Relaxed point defects in La2AgIn8 (P4/mmm)

Each is one defect in a periodic cell, named by the atoms that it adds and removes. Nearby atoms may have rearranged, and its site needn't be the most stable one. Unless it was free, the lattice is the bulk crystal's, which may come from another functional.

One interstitial B atom (Ag6BIn48La12), relaxed in r2SCAN with the lattice free:
67
Lattice="0 14.6916 0 -9.6705 -14.6916 0 -14.5058 -14.6916 12.3078" pbc="T T T"
Ag -9.668 -9.782 0.01
Ag -9.668 -0.018 0.01
In -9.668 -12.245 1.495
In -7.245 -9.771 1.543
In -9.668 -7.306 1.487
In -7.251 -4.9 1.525
In -9.668 -2.493 1.487
In -4.833 -2.453 1.531
In -7.245 -0.028 1.542
In -2.42 -0.028 1.542
In -4.833 2.446 1.489
In -2.42 4.92 1.542
In -4.833 7.345 1.531
In -2.414 9.792 1.525
In -12.128 -7.302 3.736
In -7.207 -7.302 3.736
In -12.128 -2.497 3.736
In -7.207 -2.497 3.736
In -12.077 -12.245 3.785
B -9.668 -12.245 3.823
La -9.668 -9.616 3.83
La -9.668 -4.9 3.791
La -4.833 -4.9 3.795
La -9.668 -0.183 3.83
La -4.833 0.022 3.808
In -7.259 2.446 3.785
La -4.833 4.871 3.808
In -14.503 -17.142 6.142
In -14.503 -7.349 6.142
In -12.081 -4.9 6.139
In -7.254 -4.9 6.139
In -16.905 -14.763 6.16
In -14.503 -12.245 6.198
In -16.905 -9.728 6.16
In -12.101 -9.728 6.16
In -9.668 -7.292 6.201
In -9.668 -2.508 6.201
In -12.101 -0.071 6.16
In -9.668 2.446 6.167
La -19.338 -19.591 8.515
In -16.925 -17.141 8.544
La -19.338 -14.696 8.472
La -14.503 -14.695 8.514
In -16.914 -12.245 8.516
In -12.093 -12.245 8.516
La -19.338 -9.795 8.472
La -14.503 -9.796 8.514
In -16.925 -7.35 8.544
In -12.081 -7.35 8.544
La -14.503 -4.9 8.482
In -12.081 -2.449 8.544
In -21.751 -19.591 10.742
In -19.338 -12.245 10.727
In -14.503 -7.344 10.747
In -16.926 -4.9 10.741
In -14.503 -2.455 10.747
In -21.752 -24.508 10.758
In -19.338 -22.041 10.76
In -19.338 -17.142 10.76
In -21.752 -14.674 10.758
In -16.924 -14.674 10.758
In -14.503 -12.245 10.772
In -16.924 -9.816 10.758
Ag -19.338 -19.591 12.299
Ag -19.338 -14.696 12.289
Ag -19.338 -9.795 12.289
Ag -14.503 -4.9 12.254
